Relaxed crystal structures

Zr4CoGa (P4/mcc), relaxed in r2SCAN:
{"group": "P4/mcc", "cell": {"a": 6.548, "c": 5.45}, "sites": [["Zr", "8m", 0.1512, 0.3256, 0], ["Co", "2a", 0, 0, 0.25], ["Ga", "2c", 0.5, 0.5, 0.25]]}

Zr4NiZn (I422), relaxed in r2SCAN:
{"group": "I422", "cell": {"a": 6.709, "c": 5.097}, "sites": [["Zr", "8j", 0.3414, 0.8414, 0.25], ["Ni", "2a", 0, 0, 0], ["Zn", "2b", 0, 0, 0.5]]}

Zr4NiZn (P4/mcc), relaxed in r2SCAN:
{"group": "P4/mcc", "cell": {"a": 6.708, "c": 5.114}, "sites": [["Zr", "8m", 0.1511, 0.3325, 0], ["Ni", "2a", 0, 0, 0.25], ["Zn", "2c", 0.5, 0.5, 0.25]]}

ZrVAs (I4/mmm), relaxed in r2SCAN:
{"group": "I4/mmm", "cell": {"a": 3.769, "c": 14.209}, "sites": [["Zr", "4e", 0, 0, 0.1742], ["V", "4c", 0, 0.5, 0], ["As", "4e", 0, 0, 0.3729]]}

ZrVAs (Pnma), relaxed in r2SCAN:
{"group": "Pnma", "cell": {"a": 6.801, "b": 3.614, "c": 8.146}, "sites": [["Zr", "4c", 0.0415, 0.25, 0.6686], ["V", "4c", 0.1268, 0.25, 0.0587], ["As", "4c", 0.7577, 0.25, 0.1378]]}

Zr4NiZn (P4/mmm), relaxed in r2SCAN:
{"group": "P4/mmm", "cell": {"a": 3.242, "c": 11.06}, "sites": [["Ni", "1a", 0, 0, 0], ["Zn", "1d", 0.5, 0.5, 0.5], ["Zr", "2h", 0.5, 0.5, 0.145], ["Zr", "2g", 0, 0, 0.3382]]}
